Relaxed structures from a DFT study of HfO2 (P21/c); baddeleyite structure, axes a < b < c, β = 100°, in shear on (110) along [00-1]

They can include metastable forms, forms that only their symmetry keeps from distorting, and reference structures, such as a clean host or a free molecule. Many lattices were held, and may come from another functional.

The crystal (HfO2), relaxed in r2SCAN with its shear strain held at 1.4% and its other strains free:
{"group": "P-1", "cell": {"a": 5.125, "b": 5.174, "c": 5.285, "alpha": 89.5, "beta": 79.88, "gamma": 89.98}, "sites": [["Hf", "2i", 0.276, 0.4569, 0.2924], ["Hf", "2i", 0.2771, 0.0416, 0.7927], ["O", "2i", 0.0694, 0.3339, 0.6569], ["O", "2i", 0.0695, 0.1661, 0.1566], ["O", "2i", 0.448, 0.7575, 0.5202], ["O", "2i", 0.4484, 0.7427, 0.0203]]}

The crystal (HfO2), relaxed in r2SCAN with its shear strain held at 3.5% and its other strains free:
{"group": "P-1", "cell": {"a": 5.152, "b": 5.167, "c": 5.291, "alpha": 88.73, "beta": 78.99, "gamma": 89.92}, "sites": [["Hf", "2i", 0.2752, 0.4552, 0.2926], ["Hf", "2i", 0.2778, 0.0413, 0.7934], ["O", "2i", 0.0668, 0.3309, 0.6561], ["O", "2i", 0.0673, 0.1689, 0.1552], ["O", "2i", 0.4483, 0.7567, 0.5203], ["O", "2i", 0.4495, 0.7437, 0.0203]]}

The crystal (HfO2), relaxed in r2SCAN with its shear strain held at 7% and its other strains free:
{"group": "P-1", "cell": {"a": 5.161, "b": 5.197, "c": 5.3, "alpha": 77.57, "beta": 87.41, "gamma": 89.76}, "sites": [["Hf", "2i", 0.0405, 0.2791, 0.7944], ["Hf", "2i", 0.4516, 0.2732, 0.292], ["O", "2i", 0.1726, 0.0641, 0.1533], ["O", "2i", 0.2443, 0.5504, 0.4786], ["O", "2i", 0.2548, 0.5483, 0.9794], ["O", "2i", 0.3267, 0.0627, 0.6556]]}

The crystal (HfO2), relaxed in r2SCAN with its shear strain held at 10.5% and its other strains free:
{"group": "P-1", "cell": {"a": 5.167, "b": 5.239, "c": 5.315, "alpha": 76.34, "beta": 85.88, "gamma": 89.48}, "sites": [["Hf", "2i", 0.0401, 0.2811, 0.7946], ["Hf", "2i", 0.446, 0.2692, 0.2892], ["O", "2i", 0.1757, 0.0607, 0.1511], ["O", "2i", 0.2445, 0.5471, 0.4735], ["O", "2i", 0.2532, 0.5456, 0.9762], ["O", "2i", 0.3227, 0.0589, 0.6553]]}

The crystal (HfO2), relaxed in r2SCAN with its shear strain held at 8.75% and its other strains free:
{"group": "P-1", "cell": {"a": 5.161, "b": 5.219, "c": 5.305, "alpha": 76.92, "beta": 86.69, "gamma": 89.64}, "sites": [["Hf", "2i", 0.0402, 0.2799, 0.7947], ["Hf", "2i", 0.4493, 0.2717, 0.2911], ["O", "2i", 0.1742, 0.0625, 0.1525], ["O", "2i", 0.2446, 0.5493, 0.477], ["O", "2i", 0.254, 0.547, 0.9785], ["O", "2i", 0.3248, 0.0607, 0.6556]]}

The crystal (HfO2), relaxed in r2SCAN with its shear strain held at 12.25% and its other strains free:
{"group": "P-1", "cell": {"a": 5.182, "b": 5.254, "c": 5.338, "alpha": 75.92, "beta": 84.9, "gamma": 89.16}, "sites": [["Hf", "2i", 0.0407, 0.2835, 0.7934], ["Hf", "2i", 0.4405, 0.2641, 0.2847], ["O", "2i", 0.1777, 0.0573, 0.1478], ["O", "2i", 0.2434, 0.5423, 0.465], ["O", "2i", 0.2527, 0.5436, 0.9701], ["O", "2i", 0.3197, 0.0572, 0.653]]}

The crystal (HfO2), relaxed in r2SCAN with its shear strain held at 11.3% and its other strains free:
{"group": "P-1", "cell": {"a": 5.172, "b": 5.247, "c": 5.322, "alpha": 76.12, "beta": 85.48, "gamma": 89.36}, "sites": [["Hf", "2i", 0.0402, 0.282, 0.7943], ["Hf", "2i", 0.444, 0.2674, 0.2877], ["O", "2i", 0.1765, 0.0594, 0.1501], ["O", "2i", 0.2442, 0.5455, 0.4706], ["O", "2i", 0.253, 0.5447, 0.9742], ["O", "2i", 0.3216, 0.0581, 0.6547]]}

The crystal (HfO2), relaxed in PBEsol with its shear strain held at 1.4% and its other strains free:
{"group": "P-1", "cell": {"a": 5.113, "b": 5.172, "c": 5.269, "alpha": 89.5, "beta": 79.75, "gamma": 89.97}, "sites": [["Hf", "2i", 0.2768, 0.4559, 0.2924], ["Hf", "2i", 0.2779, 0.0426, 0.7926], ["O", "2i", 0.07, 0.3363, 0.6592], ["O", "2i", 0.0702, 0.1636, 0.1589], ["O", "2i", 0.4472, 0.7578, 0.5192], ["O", "2i", 0.4478, 0.7424, 0.0193]]}

The crystal (HfO2), relaxed in PBEsol with its shear strain held at 3.5% and its other strains free:
{"group": "P-1", "cell": {"a": 5.141, "b": 5.164, "c": 5.275, "alpha": 88.75, "beta": 78.85, "gamma": 89.92}, "sites": [["Hf", "2i", 0.2759, 0.4542, 0.2926], ["Hf", "2i", 0.2785, 0.0421, 0.7934], ["O", "2i", 0.0674, 0.3334, 0.6586], ["O", "2i", 0.068, 0.1664, 0.1576], ["O", "2i", 0.4475, 0.7569, 0.5194], ["O", "2i", 0.449, 0.7434, 0.0195]]}

The crystal (HfO2), relaxed in PBEsol with its shear strain held at 7% and its other strains free:
{"group": "P-1", "cell": {"a": 5.158, "b": 5.187, "c": 5.284, "alpha": 77.43, "beta": 87.43, "gamma": 89.76}, "sites": [["Hf", "2i", 0.0413, 0.2797, 0.7945], ["Hf", "2i", 0.4507, 0.2738, 0.2921], ["O", "2i", 0.1703, 0.0646, 0.1558], ["O", "2i", 0.2443, 0.5513, 0.4793], ["O", "2i", 0.2549, 0.5487, 0.98], ["O", "2i", 0.3289, 0.0631, 0.6581]]}

The crystal (HfO2), relaxed in PBEsol with its shear strain held at 10.5% and its other strains free:
{"group": "P-1", "cell": {"a": 5.163, "b": 5.231, "c": 5.297, "alpha": 76.19, "beta": 85.93, "gamma": 89.51}, "sites": [["Hf", "2i", 0.0405, 0.2816, 0.7949], ["Hf", "2i", 0.4454, 0.27, 0.2898], ["O", "2i", 0.1729, 0.0614, 0.1542], ["O", "2i", 0.2448, 0.5484, 0.4745], ["O", "2i", 0.2533, 0.5459, 0.9771], ["O", "2i", 0.3254, 0.0596, 0.6584]]}

The crystal (HfO2), relaxed in PBEsol with its shear strain held at 8.75% and its other strains free:
{"group": "P-1", "cell": {"a": 5.157, "b": 5.21, "c": 5.29, "alpha": 76.77, "beta": 86.72, "gamma": 89.66}, "sites": [["Hf", "2i", 0.0408, 0.2805, 0.7949], ["Hf", "2i", 0.4485, 0.2723, 0.2914], ["O", "2i", 0.1719, 0.063, 0.155], ["O", "2i", 0.2447, 0.5503, 0.4777], ["O", "2i", 0.2541, 0.5473, 0.9791], ["O", "2i", 0.3269, 0.0612, 0.6582]]}

The crystal (HfO2), relaxed in PBEsol with its shear strain held at 12.25% and its other strains free:
{"group": "P-1", "cell": {"a": 5.176, "b": 5.247, "c": 5.318, "alpha": 75.72, "beta": 84.99, "gamma": 89.22}, "sites": [["Hf", "2i", 0.041, 0.2837, 0.7939], ["Hf", "2i", 0.4403, 0.2655, 0.2858], ["O", "2i", 0.1749, 0.0583, 0.1511], ["O", "2i", 0.2439, 0.544, 0.4671], ["O", "2i", 0.2527, 0.544, 0.972], ["O", "2i", 0.3223, 0.0577, 0.6564]]}

The crystal (HfO2), relaxed in PBEsol with its shear strain held at 13.13% and its other strains free:
{"group": "P-1", "cell": {"a": 5.186, "b": 5.252, "c": 5.35, "alpha": 75.61, "beta": 84.34, "gamma": 88.9}, "sites": [["Hf", "2i", 0.0424, 0.2857, 0.7922], ["Hf", "2i", 0.4361, 0.2605, 0.2809], ["O", "2i", 0.179, 0.0543, 0.1451], ["O", "2i", 0.2425, 0.5388, 0.4588], ["O", "2i", 0.2525, 0.5424, 0.9662], ["O", "2i", 0.3174, 0.0555, 0.6515]]}

The crystal (HfO2), relaxed in PBEsol with its shear strain held at 12.69% and its other strains free:
{"group": "P-1", "cell": {"a": 5.18, "b": 5.251, "c": 5.329, "alpha": 75.64, "beta": 84.71, "gamma": 89.1}, "sites": [["Hf", "2i", 0.0414, 0.2845, 0.7934], ["Hf", "2i", 0.4386, 0.2636, 0.284], ["O", "2i", 0.1764, 0.0568, 0.1491], ["O", "2i", 0.2434, 0.5422, 0.4641], ["O", "2i", 0.2526, 0.5434, 0.9699], ["O", "2i", 0.3205, 0.0569, 0.6548]]}

The crystal (HfO2), relaxed in PBEsol with its shear strain held at 11.51% and its other strains free:
{"group": "P-1", "cell": {"a": 5.168, "b": 5.242, "c": 5.307, "alpha": 75.89, "beta": 85.43, "gamma": 89.36}, "sites": [["Hf", "2i", 0.0406, 0.2826, 0.7946], ["Hf", "2i", 0.4429, 0.2678, 0.2879], ["O", "2i", 0.1743, 0.0597, 0.1526], ["O", "2i", 0.2445, 0.5464, 0.4711], ["O", "2i", 0.2529, 0.5448, 0.9748], ["O", "2i", 0.3235, 0.0583, 0.6574]]}

The crystal (HfO2), relaxed in RPBE with its shear strain held at 1.4% and its other strains free:
{"group": "P-1", "cell": {"a": 5.213, "b": 5.236, "c": 5.392, "alpha": 89.47, "beta": 79.69, "gamma": 89.97}, "sites": [["Hf", "2i", 0.2744, 0.4551, 0.2917], ["Hf", "2i", 0.2759, 0.0433, 0.7921], ["O", "2i", 0.0648, 0.3253, 0.6493], ["O", "2i", 0.065, 0.1745, 0.1489], ["O", "2i", 0.4509, 0.7568, 0.5248], ["O", "2i", 0.4509, 0.7435, 0.0248]]}

The crystal (HfO2), relaxed in RPBE with its shear strain held at 3.5% and its other strains free:
{"group": "P-1", "cell": {"a": 5.235, "b": 5.235, "c": 5.394, "alpha": 78.87, "beta": 88.62, "gamma": 89.89}, "sites": [["Hf", "2i", 0.0428, 0.2772, 0.7925], ["Hf", "2i", 0.4527, 0.2731, 0.2913], ["O", "2i", 0.1755, 0.0637, 0.1486], ["O", "2i", 0.2433, 0.5481, 0.475], ["O", "2i", 0.2558, 0.5485, 0.9753], ["O", "2i", 0.3242, 0.0631, 0.6497]]}

The crystal (HfO2), relaxed in RPBE with its shear strain held at 7% and its other strains free:
{"group": "P-1", "cell": {"a": 5.241, "b": 5.274, "c": 5.407, "alpha": 77.6, "beta": 87.13, "gamma": 89.65}, "sites": [["Hf", "2i", 0.0427, 0.2795, 0.7924], ["Hf", "2i", 0.4472, 0.2693, 0.2886], ["O", "2i", 0.1778, 0.0606, 0.1468], ["O", "2i", 0.2431, 0.5448, 0.4708], ["O", "2i", 0.2545, 0.5464, 0.9726], ["O", "2i", 0.3212, 0.0598, 0.6494]]}

The crystal (HfO2), relaxed in RPBE with its shear strain held at 10.5% and its other strains free:
{"group": "P-1", "cell": {"a": 5.273, "b": 5.304, "c": 5.515, "alpha": 76.86, "beta": 84.93, "gamma": 88.63}, "sites": [["Hf", "2i", 0.048, 0.2844, 0.7856], ["Hf", "2i", 0.4336, 0.2525, 0.2719], ["O", "2i", 0.1895, 0.0459, 0.1291], ["O", "2i", 0.2373, 0.5251, 0.4419], ["O", "2i", 0.2549, 0.5385, 0.951], ["O", "2i", 0.3074, 0.051, 0.6352]]}

The crystal (HfO2), relaxed in RPBE with its shear strain held at 5.25% and its other strains free:
{"group": "P-1", "cell": {"a": 5.236, "b": 5.255, "c": 5.398, "alpha": 78.21, "beta": 87.9, "gamma": 89.8}, "sites": [["Hf", "2i", 0.0426, 0.2782, 0.7927], ["Hf", "2i", 0.4504, 0.2716, 0.2905], ["O", "2i", 0.1764, 0.0624, 0.1482], ["O", "2i", 0.2434, 0.547, 0.4738], ["O", "2i", 0.2551, 0.5476, 0.9746], ["O", "2i", 0.323, 0.0616, 0.6499]]}

The crystal (HfO2), relaxed in RPBE with its shear strain held at 6.12% and its other strains free:
{"group": "P-1", "cell": {"a": 5.238, "b": 5.264, "c": 5.402, "alpha": 77.9, "beta": 87.53, "gamma": 89.73}, "sites": [["Hf", "2i", 0.0426, 0.2788, 0.7926], ["Hf", "2i", 0.4489, 0.2706, 0.2897], ["O", "2i", 0.177, 0.0616, 0.1477], ["O", "2i", 0.2433, 0.546, 0.4726], ["O", "2i", 0.2548, 0.547, 0.9738], ["O", "2i", 0.3222, 0.0608, 0.6498]]}

The crystal (HfO2), relaxed in RPBE with its shear strain held at 8.75% and its other strains free:
{"group": "P-1", "cell": {"a": 5.255, "b": 5.289, "c": 5.434, "alpha": 77.16, "beta": 86.15, "gamma": 89.35}, "sites": [["Hf", "2i", 0.0436, 0.2818, 0.7907], ["Hf", "2i", 0.4415, 0.2642, 0.2839], ["O", "2i", 0.1801, 0.0571, 0.1431], ["O", "2i", 0.2415, 0.5394, 0.462], ["O", "2i", 0.2541, 0.5443, 0.9661], ["O", "2i", 0.318, 0.0578, 0.6468]]}

The crystal (HfO2), relaxed in RPBE with its shear strain held at 9.63% and its other strains free:
{"group": "P-1", "cell": {"a": 5.266, "b": 5.295, "c": 5.47, "alpha": 77.03, "beta": 85.52, "gamma": 89.03}, "sites": [["Hf", "2i", 0.0454, 0.2835, 0.7884], ["Hf", "2i", 0.4371, 0.2587, 0.2784], ["O", "2i", 0.1839, 0.0524, 0.1372], ["O", "2i", 0.2395, 0.5329, 0.4523], ["O", "2i", 0.2542, 0.5421, 0.9589], ["O", "2i", 0.3136, 0.0552, 0.6419]]}

The crystal (HfO2), relaxed in RPBE with its shear strain held at 9.19% and its other strains free:
{"group": "P-1", "cell": {"a": 5.261, "b": 5.292, "c": 5.449, "alpha": 77.09, "beta": 85.84, "gamma": 89.22}, "sites": [["Hf", "2i", 0.0442, 0.2827, 0.7897], ["Hf", "2i", 0.4394, 0.2617, 0.2816], ["O", "2i", 0.1814, 0.0552, 0.1409], ["O", "2i", 0.2406, 0.5366, 0.4577], ["O", "2i", 0.254, 0.5435, 0.963], ["O", "2i", 0.3164, 0.0569, 0.645]]}

The crystal (HfO2), relaxed in RPBE with its shear strain held at 8.33% and its other strains free:
{"group": "P-1", "cell": {"a": 5.25, "b": 5.286, "c": 5.423, "alpha": 77.23, "beta": 86.42, "gamma": 89.46}, "sites": [["Hf", "2i", 0.0431, 0.2811, 0.7914], ["Hf", "2i", 0.4433, 0.2661, 0.2857], ["O", "2i", 0.179, 0.0585, 0.1449], ["O", "2i", 0.2422, 0.5414, 0.4654], ["O", "2i", 0.2541, 0.5451, 0.9686], ["O", "2i", 0.3194, 0.0585, 0.6482]]}

The crystal (HfO2), relaxed in RPBE with its shear strain held at 7.91% and its other strains free:
{"group": "P-1", "cell": {"a": 5.246, "b": 5.282, "c": 5.416, "alpha": 77.34, "beta": 86.66, "gamma": 89.53}, "sites": [["Hf", "2i", 0.0429, 0.2805, 0.7919], ["Hf", "2i", 0.4447, 0.2673, 0.2869], ["O", "2i", 0.1786, 0.0593, 0.1457], ["O", "2i", 0.2426, 0.5428, 0.4675], ["O", "2i", 0.2542, 0.5455, 0.9702], ["O", "2i", 0.32, 0.059, 0.6487]]}
